Relaxed surfaces of Mo2B (I4/mcm)

Miller indices refer to the conventional cell with roughly a = 5.5 Å, c = 4.7 Å. A slab's termination, or an adsorbate's site, needn't be the most stable one. Unless it was free, the lattice is the bulk crystal's, which may come from another functional.

A (001) slab (8 B and 16 Mo atoms), relaxed in RPBE with the first 12 atoms held:
24
Lattice="5.575 0 0 0 5.575 0 0 0 22.9582" pbc="T T F"
Mo 1.851 0.936 6.132
Mo 4.639 1.851 6.132
Mo 0.936 3.724 6.132
Mo 3.724 4.639 6.132
B 0 0 7.193
B 2.787 2.787 7.193
Mo 3.733 0.945 8.434
Mo 0.945 1.842 8.434
Mo 4.63 3.733 8.434
Mo 1.842 4.63 8.434
B 0 0 9.631
B 2.787 2.787 9.631
Mo 1.826 0.962 10.844
Mo 4.613 1.826 10.844
Mo 0.962 3.749 10.844
Mo 3.749 4.613 10.844
B 0 0 12.023
B 2.787 2.787 12.023
Mo 3.725 0.938 13.212
Mo 0.938 1.85 13.212
Mo 4.637 3.725 13.212
Mo 1.85 4.637 13.212
B 0 0 13.913
B 2.787 2.787 13.913

A (001) slab (8 B and 16 Mo atoms), relaxed in RPBE with the first 12 atoms held:
24
Lattice="5.575 0 0 0 5.575 0 0 0 22.9582" pbc="T T F"
B 0 0 6.554
B 2.787 2.787 6.554
Mo 3.725 0.937 7.256
Mo 0.937 1.85 7.256
Mo 4.638 3.725 7.256
Mo 1.85 4.638 7.256
B 0 0 8.434
B 2.787 2.787 8.434
Mo 1.842 0.945 9.631
Mo 4.63 1.842 9.631
Mo 0.945 3.733 9.631
Mo 3.733 4.63 9.631
B 0 0 10.844
B 2.787 2.787 10.844
Mo 3.744 0.956 12.04
Mo 0.956 1.831 12.04
Mo 4.619 3.744 12.04
Mo 1.831 4.619 12.04
B 0 0 13.285
B 2.787 2.787 13.285
Mo 1.85 0.938 14.34
Mo 4.637 1.85 14.34
Mo 0.938 3.725 14.34
Mo 3.725 4.637 14.34

A (001) slab with H added as an adsorbate (16 B, 1 H and 32 Mo atoms), relaxed in RPBE with the first 24 atoms held:
49
Lattice="5.575 5.575 0 -5.575 5.575 0 0 0 22.9582" pbc="T T F"
B 0 0 6.554
B -2.787 2.787 6.554
B 2.787 2.787 6.554
B 0 5.575 6.554
Mo 0.937 1.85 7.256
Mo -0.937 3.725 7.256
Mo -3.725 4.638 7.256
Mo 1.85 4.638 7.256
Mo -1.85 6.512 7.256
Mo 3.725 6.512 7.256
Mo 0.937 7.425 7.256
Mo -0.937 9.3 7.256
B 0 0 8.434
B -2.787 2.787 8.434
B 2.787 2.787 8.434
B 0 5.575 8.434
Mo -0.945 1.842 9.631
Mo 0.945 3.733 9.631
Mo -1.842 4.63 9.631
Mo 3.733 4.63 9.631
Mo -3.733 6.52 9.631
Mo 1.842 6.52 9.631
Mo -0.945 7.417 9.631
Mo 0.945 9.308 9.631
B 0.002 0.002 10.839
B 2.785 2.785 10.838
B -2.783 2.785 10.854
B 0.002 5.57 10.854
Mo -3.747 4.62 12.037
Mo 1.839 4.614 12.04
Mo -1.832 6.534 12.037
Mo 3.749 6.524 12.04
Mo 0.959 7.404 12.028
Mo -0.956 9.319 12.04
Mo 0.955 1.832 12.055
Mo -0.955 3.742 12.051
B -5.571 5.576 13.32
B -0.002 5.582 13.266
B -2.789 8.359 13.32
B 2.78 8.364 13.266
Mo -0.997 1.843 14.348
Mo 0.944 3.785 14.348
Mo 3.746 4.617 14.335
Mo -1.87 4.658 14.347
Mo -3.698 6.485 14.342
Mo 1.839 6.523 14.343
Mo -0.92 7.412 14.345
Mo 0.95 9.283 14.345
H 0.7 2.088 15.438

A (001) slab with H added as an adsorbate (16 B, 1 H and 32 Mo atoms), relaxed in RPBE with the first 24 atoms held:
49
Lattice="5.575 5.575 0 -5.575 5.575 0 0 0 22.9582" pbc="T T F"
B 0 0 6.554
B -2.787 2.787 6.554
B 2.787 2.787 6.554
B 0 5.575 6.554
Mo 0.937 1.85 7.256
Mo -0.937 3.725 7.256
Mo -3.725 4.638 7.256
Mo 1.85 4.638 7.256
Mo -1.85 6.512 7.256
Mo 3.725 6.512 7.256
Mo 0.937 7.425 7.256
Mo -0.937 9.3 7.256
B 0 0 8.434
B -2.787 2.787 8.434
B 2.787 2.787 8.434
B 0 5.575 8.434
Mo -0.945 1.842 9.631
Mo 0.945 3.733 9.631
Mo -1.842 4.63 9.631
Mo 3.733 4.63 9.631
Mo -3.733 6.52 9.631
Mo 1.842 6.52 9.631
Mo -0.945 7.417 9.631
Mo 0.945 9.308 9.631
B 0.003 0.004 10.848
B -2.783 2.79 10.848
B 2.783 2.785 10.848
B -0.003 5.571 10.848
Mo -3.745 4.618 12.033
Mo 1.835 4.622 12.012
Mo -1.83 6.532 12.033
Mo 3.74 6.528 12.012
Mo 0.957 7.406 12.032
Mo -0.957 9.319 12.032
Mo 0.952 1.835 12.067
Mo -0.952 3.74 12.067
B -2.791 2.791 13.286
B -5.572 5.572 13.286
B -0.003 5.578 13.286
B -2.784 8.359 13.286
Mo 3.732 4.631 14.337
Mo -1.917 4.704 14.347
Mo -3.658 6.446 14.347
Mo 1.843 6.519 14.337
Mo -1.02 1.767 14.369
Mo 1.02 3.808 14.369
Mo -0.931 7.431 14.352
Mo 0.931 9.294 14.352
H 0 2.787 15.6

A (001) slab (16 B and 32 Mo atoms), relaxed in RPBE with the first 24 atoms held:
48
Lattice="5.575 5.575 0 -5.575 5.575 0 0 0 22.9582" pbc="T T F"
B 0 0 6.554
B -2.787 2.787 6.554
B 2.787 2.787 6.554
B 0 5.575 6.554
Mo 0.937 1.85 7.256
Mo -0.937 3.725 7.256
Mo -3.725 4.638 7.256
Mo 1.85 4.638 7.256
Mo -1.85 6.512 7.256
Mo 3.725 6.512 7.256
Mo 0.937 7.425 7.256
Mo -0.937 9.3 7.256
B 0 0 8.434
B -2.787 2.787 8.434
B 2.787 2.787 8.434
B 0 5.575 8.434
Mo -0.945 1.842 9.631
Mo 0.945 3.733 9.631
Mo -1.842 4.63 9.631
Mo 3.733 4.63 9.631
Mo -3.733 6.52 9.631
Mo 1.842 6.52 9.631
Mo -0.945 7.417 9.631
Mo 0.945 9.308 9.631
B -0.001 0.001 10.838
B -2.787 2.787 10.846
B 2.787 2.789 10.838
B 0 5.575 10.846
Mo 0.958 1.829 12.04
Mo -0.955 3.742 12.037
Mo -3.746 4.621 12.037
Mo 1.832 4.616 12.037
Mo -1.834 6.533 12.037
Mo 3.746 6.53 12.037
Mo 0.955 7.408 12.033
Mo -0.959 9.321 12.038
B -2.788 2.789 13.275
B -5.573 5.573 13.305
B -0.002 5.576 13.274
B -2.786 8.361 13.305
Mo -0.945 1.855 14.338
Mo 0.932 3.734 14.339
Mo -1.858 4.646 14.336
Mo 3.733 4.629 14.344
Mo -3.729 6.517 14.347
Mo 1.85 6.512 14.333
Mo -0.926 7.421 14.344
Mo 0.941 9.288 14.344

A (001) slab with Cl added as an adsorbate (16 B, 1 Cl and 32 Mo atoms), relaxed in RPBE with the first 24 atoms held:
49
Lattice="5.575 5.575 0 -5.575 5.575 0 0 0 22.9582" pbc="T T F"
B 0 0 6.554
B -2.787 2.787 6.554
B 2.787 2.787 6.554
B 0 5.575 6.554
Mo 0.937 1.85 7.256
Mo -0.937 3.725 7.256
Mo -3.725 4.638 7.256
Mo 1.85 4.638 7.256
Mo -1.85 6.512 7.256
Mo 3.725 6.512 7.256
Mo 0.937 7.425 7.256
Mo -0.937 9.3 7.256
B 0 0 8.434
B -2.787 2.787 8.434
B 2.787 2.787 8.434
B 0 5.575 8.434
Mo -0.945 1.842 9.631
Mo 0.945 3.733 9.631
Mo -1.842 4.63 9.631
Mo 3.733 4.63 9.631
Mo -3.733 6.52 9.631
Mo 1.842 6.52 9.631
Mo -0.945 7.417 9.631
Mo 0.945 9.308 9.631
B -2.787 2.787 10.783
B 2.787 2.787 10.783
B 0 0 10.944
B 0 5.575 10.911
Mo -0.979 3.722 12.029
Mo 1.852 4.596 12.029
Mo -1.852 6.554 12.029
Mo 0.979 7.427 12.029
Mo 0.985 1.859 12.055
Mo -3.716 4.59 12.055
Mo 3.716 6.56 12.055
Mo -0.985 9.291 12.055
B 0 0 13.061
B 0 5.575 13.068
B -2.787 2.787 13.454
B 2.787 2.787 13.454
Mo 0.893 3.822 14.324
Mo -1.753 4.682 14.324
Mo 1.753 6.468 14.324
Mo -0.893 7.328 14.324
Mo -0.903 1.792 14.36
Mo 3.783 4.672 14.36
Mo -3.783 6.478 14.36
Mo 0.903 9.358 14.36
Cl 0 0 16.098

A (001) slab with Cl added as an adsorbate (16 B, 1 Cl and 32 Mo atoms), relaxed in RPBE with the first 24 atoms held:
49
Lattice="5.575 5.575 0 -5.575 5.575 0 0 0 22.9582" pbc="T T F"
B 0 0 6.554
B -2.787 2.787 6.554
B 2.787 2.787 6.554
B 0 5.575 6.554
Mo 0.937 1.85 7.256
Mo -0.937 3.725 7.256
Mo -3.725 4.638 7.256
Mo 1.85 4.638 7.256
Mo -1.85 6.512 7.256
Mo 3.725 6.512 7.256
Mo 0.937 7.425 7.256
Mo -0.937 9.3 7.256
B 0 0 8.434
B -2.787 2.787 8.434
B 2.787 2.787 8.434
B 0 5.575 8.434
Mo -0.945 1.842 9.631
Mo 0.945 3.733 9.631
Mo -1.842 4.63 9.631
Mo 3.733 4.63 9.631
Mo -3.733 6.52 9.631
Mo 1.842 6.52 9.631
Mo -0.945 7.417 9.631
Mo 0.945 9.308 9.631
B 2.782 2.791 10.823
B 0.003 5.57 10.823
B 5.566 5.572 10.883
B 2.784 8.354 10.883
Mo 0.968 1.844 12.034
Mo -0.944 3.755 12.034
Mo -3.744 4.619 12.008
Mo -1.829 6.534 12.049
Mo 3.729 6.517 12.043
Mo 0.929 7.391 12.031
Mo -0.972 9.291 12.031
Mo 1.824 4.611 12.081
B 2.782 8.363 13.168
B 0 11.144 13.168
B 2.779 2.804 13.375
B 0.017 5.567 13.375
Mo -0.851 1.936 14.31
Mo -1.91 4.577 14.332
Mo -3.786 6.453 14.332
Mo -0.991 7.372 14.33
Mo 0.929 9.291 14.312
Mo 0.917 3.704 14.422
Mo 3.85 4.7 14.37
Mo 1.912 6.637 14.37
Cl 2.099 4.887 16.304

A (001) slab with H added as an adsorbate (16 B, 1 H and 32 Mo atoms), relaxed in RPBE with the first 24 atoms held:
49
Lattice="5.575 5.575 0 -5.575 5.575 0 0 0 22.9582" pbc="T T F"
B 0 0 6.554
B -2.787 2.787 6.554
B 2.787 2.787 6.554
B 0 5.575 6.554
Mo 0.937 1.85 7.256
Mo -0.937 3.725 7.256
Mo -3.725 4.638 7.256
Mo 1.85 4.638 7.256
Mo -1.85 6.512 7.256
Mo 3.725 6.512 7.256
Mo 0.937 7.425 7.256
Mo -0.937 9.3 7.256
B 0 0 8.434
B -2.787 2.787 8.434
B 2.787 2.787 8.434
B 0 5.575 8.434
Mo -0.945 1.842 9.631
Mo 0.945 3.733 9.631
Mo -1.842 4.63 9.631
Mo 3.733 4.63 9.631
Mo -3.733 6.52 9.631
Mo 1.842 6.52 9.631
Mo -0.945 7.417 9.631
Mo 0.945 9.308 9.631
B -2.781 2.784 10.794
B -2.789 8.359 10.791
B 0.001 0.005 10.91
B 0.001 5.573 10.925
Mo -0.978 3.722 12.046
Mo -3.726 4.592 12.031
Mo 1.858 4.591 12.038
Mo 3.725 6.547 12.039
Mo -1.852 6.556 12.039
Mo 0.982 7.425 12.029
Mo -0.978 9.302 12.038
Mo 0.979 1.852 12.053
B 0.004 0.012 13.141
B 0.005 5.574 13.088
B -2.776 8.363 13.447
B 2.774 8.371 13.418
Mo -0.953 1.806 14.339
Mo 0.9 3.821 14.344
Mo -1.8 4.732 14.341
Mo 3.818 4.682 14.34
Mo -3.761 6.435 14.346
Mo 1.78 6.449 14.339
Mo -0.847 7.335 14.348
Mo 0.874 9.358 14.337
H 0.726 2.113 15.44

A (001) slab with H added as an adsorbate (16 B, 1 H and 32 Mo atoms), relaxed in RPBE with the first 24 atoms held:
49
Lattice="5.575 5.575 0 -5.575 5.575 0 0 0 22.9582" pbc="T T F"
B 0 0 6.554
B -2.787 2.787 6.554
B 2.787 2.787 6.554
B 0 5.575 6.554
Mo 0.937 1.85 7.256
Mo -0.937 3.725 7.256
Mo -3.725 4.638 7.256
Mo 1.85 4.638 7.256
Mo -1.85 6.512 7.256
Mo 3.725 6.512 7.256
Mo 0.937 7.425 7.256
Mo -0.937 9.3 7.256
B 0 0 8.434
B -2.787 2.787 8.434
B 2.787 2.787 8.434
B 0 5.575 8.434
Mo -0.945 1.842 9.631
Mo 0.945 3.733 9.631
Mo -1.842 4.63 9.631
Mo 3.733 4.63 9.631
Mo -3.733 6.52 9.631
Mo 1.842 6.52 9.631
Mo -0.945 7.417 9.631
Mo 0.945 9.308 9.631
B -2.787 2.787 10.774
B 2.787 2.787 10.774
B 0 0 10.925
B 0 5.575 10.948
Mo 0.983 1.856 12.037
Mo -0.992 3.709 12.039
Mo -3.719 4.592 12.037
Mo 1.866 4.583 12.039
Mo -1.866 6.567 12.039
Mo 3.719 6.558 12.037
Mo 0.992 7.441 12.039
Mo -0.983 9.294 12.037
B 0 5.575 12.974
B 0 0 13.069
B -2.787 2.787 13.488
B 2.787 2.787 13.488
Mo -0.874 1.753 14.34
Mo 0.846 3.816 14.341
Mo -1.759 4.729 14.341
Mo 3.822 4.701 14.34
Mo -3.822 6.449 14.34
Mo 1.759 6.421 14.341
Mo -0.846 7.333 14.341
Mo 0.874 9.397 14.34
H 0 5.575 15.342

A (001) slab (16 B and 32 Mo atoms), relaxed in RPBE with the first 24 atoms held:
48
Lattice="5.575 5.575 0 -5.575 5.575 0 0 0 22.9582" pbc="T T F"
B 0 0 6.554
B -2.787 2.787 6.554
B 2.787 2.787 6.554
B 0 5.575 6.554
Mo 0.937 1.85 7.256
Mo -0.937 3.725 7.256
Mo -3.725 4.638 7.256
Mo 1.85 4.638 7.256
Mo -1.85 6.512 7.256
Mo 3.725 6.512 7.256
Mo 0.937 7.425 7.256
Mo -0.937 9.3 7.256
B 0 0 8.434
B -2.787 2.787 8.434
B 2.787 2.787 8.434
B 0 5.575 8.434
Mo -0.945 1.842 9.631
Mo 0.945 3.733 9.631
Mo -1.842 4.63 9.631
Mo 3.733 4.63 9.631
Mo -3.733 6.52 9.631
Mo 1.842 6.52 9.631
Mo -0.945 7.417 9.631
Mo 0.945 9.308 9.631
B -2.787 2.788 10.782
B 2.787 2.788 10.781
B 0 0 10.929
B 0 5.575 10.928
Mo 0.985 1.854 12.037
Mo -0.984 3.72 12.036
Mo -3.72 4.591 12.036
Mo 1.854 4.589 12.037
Mo -1.855 6.561 12.037
Mo 3.72 6.559 12.036
Mo 0.984 7.43 12.036
Mo -0.986 9.296 12.038
B 0 0 13.081
B -0.001 5.575 13.082
B -2.788 2.787 13.445
B 2.787 2.788 13.458
Mo -0.863 1.779 14.336
Mo 0.862 3.806 14.341
Mo -1.78 4.712 14.336
Mo 3.805 4.714 14.34
Mo -3.806 6.438 14.34
Mo 1.778 6.439 14.336
Mo -0.863 7.344 14.34
Mo 0.862 9.372 14.336

A (211) slab (10 B and 20 Mo atoms), relaxed in r2SCAN with the first 10 atoms held:
30
Lattice="4.5801 0 0 -0.8874 7.2417 0 0 0 24.463" pbc="T T F"
Mo 4.041 3.452 10.408
B 1.846 6.798 10.584
B 0.615 5.09 11.682
Mo 3.888 1.195 11.859
Mo 2.905 5.431 12.213
Mo 1.675 3.042 12.25
Mo 1.579 0.036 12.604
B 3.965 3.383 12.781
B 2.734 1.675 13.879
Mo 0.539 5.021 14.055
B 1.803 4.629 7.489
Mo 0.536 0.898 7.712
Mo -0.469 5.082 7.83
B 0.813 3.212 7.918
Mo 3.025 2.649 7.955
Mo 1.879 6.832 8.175
B 3.866 1.168 9.575
Mo 1.761 4.586 9.747
Mo 1.612 1.633 9.956
Mo -0.458 6.397 10.023
Mo 0.458 2.076 14.44
Mo 2.968 6.839 14.507
Mo 2.819 3.887 14.716
B 1.601 0.063 14.888
Mo 2.701 1.641 16.288
B 3.768 5.261 16.545
Mo 1.555 5.824 16.508
Mo 0.469 3.391 16.633
Mo 0.352 0.333 16.751
B 2.777 3.844 16.974

A (101) slab (8 B and 16 Mo atoms), relaxed in r2SCAN with the first 10 atoms held:
24
Lattice="4.5801 0 0 -1.2309 4.4116 0 0 0 27.778" pbc="T T F"
B 1.846 2.075 11.185
Mo -0.444 2.635 11.475
Mo 0.787 0.581 12.698
B 3.077 1.141 12.988
Mo 1.923 3.196 13.278
Mo -0.348 2.563 14.5
B 4.308 0.206 14.79
Mo 2.018 0.766 15.08
Mo 2.018 3.124 16.303
B -0.272 3.684 16.593
Mo 0.565 1.76 7.455
B -0.461 3.841 7.721
Mo 2.961 0.045 7.922
Mo 2.88 2.404 9.043
B 0.543 3.075 9.32
Mo 0.685 0.685 9.695
Mo 2.987 0.012 10.885
Mo -0.182 1.336 16.893
Mo 2.12 0.663 18.083
B 1.031 2.684 18.458
Mo 3.274 3.355 18.735
Mo -0.156 1.302 19.856
B 2.035 1.918 20.057
Mo 1.01 3.999 20.323

A (213) slab (16 B and 32 Mo atoms), relaxed in r2SCAN with the first 20 atoms held:
48
Lattice="4.5801 0 0 -1.2309 11.9238 0 0 0 24.5837" pbc="T T F"
Mo 3.001 1.294 10.303
Mo 0.692 9.247 10.28
Mo -0.444 6.579 10.517
B 1.846 7.2 10.625
B 1.846 11.059 11.291
Mo -0.444 11.68 11.399
Mo 1.923 5.042 11.613
Mo 3.001 9.013 11.636
Mo 0.787 2.374 11.851
B 3.077 2.995 11.958
B 3.077 6.854 12.625
Mo 0.787 7.475 12.733
Mo 3.154 0.837 12.947
Mo -0.348 4.807 12.97
Mo 0.787 10.093 13.185
B 3.077 10.714 13.292
B -0.272 2.649 13.959
Mo 2.018 3.27 14.066
Mo 0.882 0.602 14.304
Mo 3.154 8.556 14.281
Mo 2.995 0.376 7.543
B -0.365 11.648 7.596
Mo -0.419 5.706 7.766
Mo 0.5 9.591 7.807
Mo 3.012 3.049 8.004
B 0.757 3.689 8.147
B 0.714 7.481 8.684
Mo 2.977 8.093 8.721
Mo 0.719 1.551 8.829
Mo 1.855 5.507 8.955
Mo 2.862 10.734 9.161
B 0.529 11.404 9.249
B 1.777 3.355 9.926
Mo 4.114 3.965 10.109
Mo 2.04 5.884 14.474
B -0.203 6.494 14.658
B -0.186 10.369 15.335
Mo 2.062 11.039 15.423
Mo -0.281 4.343 15.629
Mo 0.856 8.298 15.755
Mo 3.178 1.757 15.862
B 0.86 2.368 15.9
B 0.817 6.16 16.437
Mo 3.142 6.801 16.579
Mo 1.075 0.258 16.777
Mo 1.994 4.143 16.818
Mo 3.159 9.473 17.04
B 0.708 10.125 16.988

A (431) slab (20 B and 40 Mo atoms), relaxed in r2SCAN with the first 24 atoms held:
60
Lattice="4.5801 0 0 -0.5439 14.7425 0 0 0 24.965" pbc="T T F"
Mo 4.136 4.85 10.526
B 3.077 6.975 10.595
Mo 3.344 14.031 10.681
Mo 1.035 12.703 11.047
B 1.846 5.017 11.134
Mo 0.787 7.142 11.202
Mo 1.675 0.935 11.605
B 0.615 3.06 11.673
Mo 0.882 10.116 11.76
Mo 3.154 8.788 12.126
B 3.965 1.102 12.213
Mo 2.905 3.227 12.281
Mo 3.249 11.762 12.684
Mo 3.001 6.201 12.839
B 2.19 13.887 12.752
Mo 0.692 4.874 13.205
B 0.959 11.93 13.292
Mo -0.1 14.055 13.36
Mo 0.787 7.848 13.763
B -0.272 9.972 13.831
Mo 0.539 2.286 13.918
Mo 2.81 0.959 14.284
B 3.077 8.015 14.37
Mo 2.018 10.14 14.439
Mo 3.161 1.933 7.53
B 1.891 3.852 7.563
B 0.955 2.367 7.731
Mo 2.069 11.069 7.706
Mo -0.276 9.76 7.931
Mo 4.184 4.219 8.033
Mo -0.053 12.582 8.462
B 3.258 14.597 8.501
Mo 4.271 7.159 8.669
B 2.258 13.116 8.783
Mo 1.534 0.298 8.91
Mo 1.944 5.778 8.87
Mo 2.051 8.715 9.274
B 0.861 10.752 9.602
Mo 1.817 3.204 9.727
Mo 4.064 1.863 9.902
B -0.214 9.046 10.056
Mo 3.166 11.104 10.115
Mo 2.988 3.886 14.85
B 1.788 5.944 14.909
Mo 2.091 13.126 15.063
Mo -0.242 11.786 15.238
B 0.713 4.238 15.363
Mo 4.104 6.275 15.691
Mo 4.21 9.211 16.095
Mo 0.04 14.692 16.055
B 3.896 1.874 16.182
Mo 1.884 7.83 16.296
B 2.897 0.392 16.464
Mo 1.627 2.408 16.503
Mo 1.971 10.77 16.932
Mo 1.85 5.229 17.034
B 0.619 12.623 17.234
Mo 4.086 3.92 17.259
B -0.317 11.138 17.402
Mo 2.993 13.057 17.435

A (314) slab (22 B and 44 Mo atoms), relaxed in r2SCAN with the first 24 atoms held:
66
Lattice="4.5801 0 0 2.1183 16.1839 0 0 0 25.3899" pbc="T T F"
Mo 5.272 8.887 11.046
Mo 4.136 6.208 11.063
B 1.846 6.818 11.221
B 5.196 14.91 11.221
Mo 1.77 12.842 11.396
Mo 2.905 15.52 11.379
Mo 0.787 1.908 12.045
Mo 1.923 4.586 12.028
B 3.077 2.518 12.204
B 1.846 10.61 12.204
Mo 3.001 8.541 12.379
Mo 4.136 11.22 12.362
Mo 3.154 0.285 13.011
Mo 4.136 13.791 13.028
B 3.077 6.309 13.186
B 6.426 14.401 13.186
Mo 5.367 6.919 13.344
Mo 4.232 4.241 13.361
Mo 5.367 9.49 14.011
Mo 1.923 12.169 13.994
B 4.308 2.008 14.169
B 3.077 10.1 14.169
Mo 2.018 2.618 14.327
Mo 3.001 16.124 14.344
Mo 3.005 0.292 7.613
B 3.002 15.781 7.599
Mo 3.877 13.717 7.662
Mo 4.163 5.566 8.248
Mo 3.017 2.917 8.251
B 4.125 11.538 8.428
B 0.762 3.523 8.461
Mo 1.733 12.181 8.481
Mo 5.123 9.46 8.617
Mo 0.723 1.332 8.956
Mo 6.231 14.72 9.074
B 3.895 15.42 9.222
B 5.273 7.271 9.286
Mo 1.85 5.275 9.418
Mo 2.96 7.859 9.406
Mo 2.881 10.466 10.052
Mo 4.043 13.196 10.088
B 1.776 3.048 10.193
B 5.138 11.149 10.181
Mo 2.999 0.967 10.382
Mo 4.116 3.637 10.438
Mo 2.038 5.19 14.952
Mo 3.156 7.86 15.008
B 4.379 5.779 15.197
B 3.135 13.862 15.209
Mo 4.23 11.815 15.302
Mo 5.392 14.545 15.338
Mo 3.194 0.968 15.984
Mo 4.305 3.552 15.972
B 0.882 1.556 16.104
B 4.378 9.59 16.168
Mo 2.041 10.29 16.316
Mo 5.431 7.494 16.434
Mo 3.15 15.55 16.773
B 0.813 5.304 16.929
Mo 1.96 12.829 16.909
B 4.148 13.472 16.962
Mo 1.992 3.26 17.142
Mo 3.138 5.909 17.139
Mo 4.396 11.293 17.728
Mo 3.149 8.535 17.777
B 5.271 9.229 17.791

A (310) slab (12 B and 24 Mo atoms), relaxed in r2SCAN with the first 12 atoms held:
36
Lattice="4.7487 0 0 -2.3744 8.7577 0 0 0 23.9618" pbc="T T F"
Mo 0 3.815 10.823
Mo 0 6.724 10.793
B 1.187 0 11.105
B 3.562 0 11.105
Mo 2.374 2.033 11.417
Mo 2.374 4.943 11.387
Mo 0 1.47 12.545
Mo 2.374 7.318 12.575
B 1.187 3.503 12.857
B 3.562 3.503 12.857
Mo 0 8.446 13.139
Mo 0 5.536 13.169
Mo 2.374 5.548 7.398
Mo 2.375 8.477 7.436
B 0.862 1.807 7.688
B 3.886 1.807 7.688
Mo 0 3.879 8.043
Mo -0.001 6.636 8.046
Mo 2.375 0.387 8.796
Mo 2.374 3.112 8.885
B -1.387 5.249 9.384
B 1.386 5.249 9.384
Mo 2.374 7.368 9.624
Mo 0 1.431 9.776
Mo 2.374 2.072 14.186
Mo 2.374 4.893 14.338
B -1.386 7.012 14.578
B 1.387 7.012 14.578
Mo 0 0.391 15.077
Mo 0 3.116 15.166
Mo 0.001 5.625 15.916
Mo 0 8.382 15.919
B 1.512 1.696 16.274
B 3.237 1.696 16.274
Mo 2.374 3.784 16.526
Mo 2.375 6.713 16.564

A (112) slab (12 B and 24 Mo atoms), relaxed in r2SCAN with the first 14 atoms held:
36
Lattice="4.5801 0 0 0 7.8331 0 0 0 26.1089" pbc="T T F"
Mo 4.232 5.875 10.697
Mo 3.154 1.958 11.351
B 4.308 0 12.039
B 4.308 3.917 12.039
Mo 2.018 4.547 12.039
Mo 2.018 7.203 12.039
Mo 0.882 1.958 12.728
Mo 4.385 5.875 13.381
B 0.959 0 14.07
Mo 3.249 0.63 14.07
Mo 3.249 3.286 14.07
B 0.959 3.917 14.07
Mo 2.113 5.875 14.758
Mo 1.035 1.958 15.412
Mo 0.838 1.958 7.481
Mo 4.25 4.509 8.094
Mo 4.25 7.24 8.094
B 1.999 0.042 8.17
B 1.999 3.875 8.17
Mo 3.105 1.958 8.668
Mo 1.928 5.875 9.187
B 3.004 3.918 9.954
B 3.004 7.831 9.954
Mo 0.765 0.63 10.057
Mo 0.765 3.287 10.057
Mo 4.502 4.546 16.052
Mo 4.502 7.203 16.052
B 2.263 0.002 16.155
B 2.263 3.915 16.155
Mo 3.339 1.958 16.922
Mo 2.162 5.875 17.441
B 3.268 3.958 17.938
B 3.268 7.791 17.938
Mo 1.017 0.593 18.014
Mo 1.017 3.324 18.014
Mo 4.429 5.875 18.628

A (413) slab (20 B and 40 Mo atoms), relaxed in r2SCAN:
60
Lattice="4.5801 0 0 1.5744 15.5279 0 0 0 25.1343" pbc="T T F"
Mo 2.969 3.154 7.508
Mo 0.458 1.443 7.63
B 0.695 3.704 7.65
Mo 2.707 0.284 8.439
Mo 1.763 5.528 8.496
Mo 4.024 7.385 8.458
B 4.242 13.506 8.456
Mo 1.974 14.056 8.634
B 1.742 7.777 8.879
B 3.233 12.246 9.265
B 3.836 2.154 9.393
Mo 4.017 4.669 9.432
Mo 5.457 11.734 9.421
Mo 2.96 9.87 9.524
Mo 1.619 2.758 9.647
B 0.761 6.674 10.175
Mo 0.431 0.401 10.376
Mo 5.252 8.981 10.477
Mo 4.203 14.16 10.627
B 2.755 1.007 10.672
Mo 2.998 7.035 10.699
Mo 1.632 4.814 11.366
B 1.768 10.79 11.421
Mo 3.865 2.889 11.533
Mo 1.949 13.163 11.481
Mo 4.061 11.4 11.6
B 3.888 5.157 11.894
Mo 2.969 9.074 12.414
B 2.965 15.061 12.445
Mo 5.143 7.199 12.54
Mo 1.556 2 12.594
Mo 3.729 0.126 12.72
B 5.307 9.666 12.689
B 2.811 4.043 13.24
Mo 4.211 13.328 13.534
Mo 2.833 6.31 13.601
Mo 1.744 11.565 13.653
B 1.925 13.937 13.713
Mo 0.486 4.385 13.769
Mo 3.7 2.164 14.435
B 3.943 8.193 14.462
Mo 4.07 10.567 14.508
Mo 1.447 0.219 14.657
Mo 1.687 8.799 14.758
B 1.358 2.525 14.96
Mo 5.079 6.441 15.487
Mo 5.312 14.857 15.61
Mo 2.681 4.53 15.702
B 2.862 7.045 15.741
Mo 2.815 12.993 15.713
B 5.039 12.482 15.869
B 0.376 1.422 16.255
Mo 1.719 10.671 16.5
Mo 4.936 3.671 16.638
Mo 2.675 1.814 16.677
Mo 3.992 8.915 16.696
B 4.031 11.222 16.679
B 1.423 5.496 17.484
Mo 1.66 7.757 17.504
Mo 3.73 6.045 17.626
